Relaxed structures: F-43m AlAs(110) on R-3m CuAlO2(01-12)

3 cells of AlAs(110) on 4 of CuAlO2(01-12), with [001] along [2-1-10]; the film is strained by +0.0% and −2.2% in the plane and +0.5% along its normal. The learned potential PET-MAD placed the film on the substrate, for up to three pairs of terminations. DFT then relaxed up to 6 Å on each side of the interface, with the rest of the substrate held and the rest of the film rigid, and the same atoms of each slab alone.

The interface (59 Al, 27 As, 32 Cu and 64 O atoms), relaxed in r2SCAN+rVV10:
182
Lattice="5.6686 0 0 0 11.7613 0 0 0 50.4" pbc="T T F"
O 1.416 2.818 7.236
O 4.25 2.818 7.236
O 1.416 8.699 7.236
O 4.25 8.699 7.236
Cu 1.417 1.032 7.724
Cu 4.252 1.032 7.724
Cu 1.417 6.912 7.724
Cu 4.252 6.912 7.724
Al 2.834 3.791 7.801
Al 5.668 3.791 7.801
Al 2.834 9.671 7.801
Al 5.668 9.671 7.801
O 1.416 5.087 8.145
O 4.251 5.087 8.145
O 1.416 10.967 8.145
O 4.251 10.967 8.145
O 2.833 3.541 9.634
O 5.668 3.541 9.634
O 2.833 9.421 9.634
O 5.668 9.421 9.634
Cu 0.001 1.752 10.105
Cu 2.835 1.752 10.105
Al 1.416 4.711 10.075
Al 4.25 4.711 10.075
Cu 0.001 7.633 10.105
Cu 2.835 7.633 10.105
Al 1.416 10.591 10.075
Al 4.25 10.591 10.075
O 0 5.853 10.583
O 2.834 5.853 10.583
O 0 11.734 10.583
O 2.834 11.734 10.583
O 1.417 4.255 11.931
O 4.251 4.255 11.931
O 1.417 10.135 11.931
O 4.251 10.135 11.931
Cu 1.417 2.466 12.441
Cu 4.252 2.466 12.441
Al 0 5.406 12.441
Al 2.834 5.406 12.441
Cu 1.417 8.346 12.441
Cu 4.252 8.346 12.441
Al 0 11.286 12.441
Al 2.834 11.286 12.441
O 1.417 0.677 12.959
O 4.252 0.677 12.959
O 1.417 6.558 12.959
O 4.252 6.558 12.959
O 0 4.937 14.28
O 2.834 4.937 14.28
O 0 10.818 14.28
O 2.834 10.818 14.28
Al 1.417 0.208 14.799
Al 4.252 0.208 14.799
Cu 0 3.148 14.799
Cu 2.834 3.148 14.799
Al 1.417 6.089 14.799
Al 4.252 6.089 14.799
Cu 0 9.029 14.799
Cu 2.834 9.029 14.799
O 0 1.36 15.317
O 2.834 1.36 15.317
O 0 7.241 15.317
O 2.834 7.241 15.317
O 1.417 5.62 16.638
O 4.252 5.62 16.638
O 1.417 11.501 16.638
O 4.252 11.501 16.638
Al 0 0.891 17.156
Al 2.834 0.891 17.156
Cu 1.417 3.832 17.156
Cu 4.252 3.832 17.156
Al 0 6.772 17.156
Al 2.834 6.772 17.156
Cu 1.417 9.712 17.156
Cu 4.252 9.712 17.156
O 1.417 2.043 17.674
O 4.252 2.043 17.674
O 1.417 7.924 17.674
O 4.252 7.924 17.674
O 0 0.422 18.996
O 2.834 0.422 18.996
O 0 6.303 18.996
O 2.834 6.303 18.996
Al 1.417 1.574 19.514
Al 4.252 1.574 19.514
Cu 0 4.515 19.514
Cu 2.834 4.515 19.514
Al 1.417 7.455 19.514
Al 4.252 7.455 19.514
Cu 0 10.395 19.514
Cu 2.834 10.395 19.514
O 0.001 2.731 20.006
O 2.843 2.735 20.017
O 5.658 8.605 20.047
O 2.834 8.605 20.056
O 1.433 1.117 21.325
O 4.255 1.104 21.331
O 1.401 7.002 21.395
O 4.246 6.992 21.405
Al 0.009 2.263 21.825
Al 2.856 2.266 21.841
Cu 1.442 5.215 21.831
Cu 1.418 11.095 21.85
Cu 4.237 5.2 21.878
Al 2.826 8.134 21.922
Al 5.645 8.138 21.915
Cu 4.246 11.081 21.881
O 1.418 3.442 22.317
O 4.295 3.421 22.373
O 1.378 9.3 22.372
O 4.251 9.295 22.442
O 0.036 1.786 23.607
O 2.831 1.788 23.662
O 2.783 7.7 23.821
O 5.655 7.803 23.939
Cu 0.086 0.022 24.089
Al 1.486 3.013 24.105
Cu 2.814 0.02 24.181
Al 4.274 2.914 24.218
Cu 2.834 5.848 24.239
Al 1.415 9.003 24.182
Al 4.189 8.966 24.331
O 2.879 4.02 24.622
O 2.78 10.037 24.667
O 0.073 10.113 24.933
O 0.143 3.627 25.129
Cu 5.105 6.416 25.181
As 4.225 1.184 26.604
Al 5.453 10.797 26.696
Al 5.525 3.259 26.877
As 4.136 5.219 26.952
As 4.105 8.833 26.993
Al 5.462 7.037 27.652
Al 2.918 1.201 28.681
As 1.352 11.062 28.679
As 1.456 3.174 28.76
Al 2.849 5.15 28.988
Al 2.811 9.164 28.974
As 1.54 7.136 29.19
As 4.218 1.221 30.819
Al 0.079 3.128 30.838
Al 0.072 11.078 30.825
As 4.295 5.087 30.939
As 4.274 9.133 30.926
Al 5.615 7.115 31.011
Al 2.869 1.229 32.907
As 1.431 3.189 32.907
Al 2.869 5.149 32.907
As 1.431 7.11 32.907
Al 2.869 9.069 32.907
As 1.431 11.03 32.907
As 4.265 1.229 34.92
Al 0.034 3.189 34.92
As 4.265 5.15 34.92
Al 0.034 7.109 34.92
As 4.265 9.07 34.92
Al 0.034 11.03 34.92
Al 2.869 1.229 36.933
As 1.431 3.189 36.933
Al 2.869 5.149 36.933
As 1.431 7.11 36.933
Al 2.869 9.069 36.933
As 1.431 11.03 36.933
Al 0.016 3.191 38.92
Al 0.016 7.111 38.92
Al 0.016 11.031 38.92
As 4.235 1.23 38.965
As 4.235 5.151 38.965
As 4.235 9.071 38.965
As 1.435 3.186 40.926
As 1.435 7.107 40.926
As 1.435 11.027 40.926
Al 2.883 1.226 41.052
Al 2.883 5.146 41.052
Al 2.883 9.067 41.052
Al 5.262 3.189 42.488
Al 5.262 7.109 42.488
Al 5.262 11.03 42.488
As 4.085 1.226 43.189
As 4.085 5.147 43.189
As 4.085 9.067 43.189

The strained slab of F-43m AlAs(110) alone (27 Al and 27 As atoms), relaxed in r2SCAN+rVV10:
54
Lattice="5.6686 0 0 0 11.7613 0 0 0 30.24" pbc="T T F"
As 4.085 1.235 6.841
As 4.085 5.155 6.841
As 4.085 9.076 6.841
Al 5.272 3.195 7.537
Al 5.272 7.115 7.537
Al 5.272 11.036 7.537
Al 2.885 1.235 8.987
Al 2.885 5.155 8.987
Al 2.885 9.076 8.987
As 1.437 3.195 9.103
As 1.437 7.116 9.103
As 1.437 11.036 9.103
As 4.236 1.236 11.07
Al 0.019 3.196 11.116
As 4.236 5.156 11.07
Al 0.019 7.116 11.116
As 4.236 9.076 11.07
Al 0.019 11.037 11.116
Al 2.866 1.234 13.106
As 1.428 3.195 13.106
Al 2.866 5.155 13.106
As 1.428 7.116 13.106
Al 2.866 9.075 13.106
As 1.428 11.036 13.106
As 4.263 1.235 15.119
Al 0.032 3.195 15.119
As 4.263 5.155 15.119
Al 0.032 7.115 15.119
As 4.263 9.076 15.119
Al 0.032 11.036 15.119
Al 2.866 1.234 17.132
As 1.428 3.195 17.132
Al 2.866 5.155 17.132
As 1.428 7.116 17.132
Al 2.866 9.075 17.132
As 1.428 11.036 17.132
Al 0.013 3.197 19.119
Al 0.013 7.117 19.119
Al 0.013 11.037 19.119
As 4.232 1.236 19.164
As 4.232 5.157 19.164
As 4.232 9.077 19.164
As 1.433 3.192 21.125
As 1.433 7.112 21.125
As 1.433 11.033 21.125
Al 2.88 1.232 21.251
Al 2.88 5.152 21.251
Al 2.88 9.073 21.251
Al 5.259 3.195 22.688
Al 5.259 7.115 22.688
Al 5.259 11.036 22.688
As 4.083 1.232 23.388
As 4.083 5.153 23.388
As 4.083 9.073 23.388
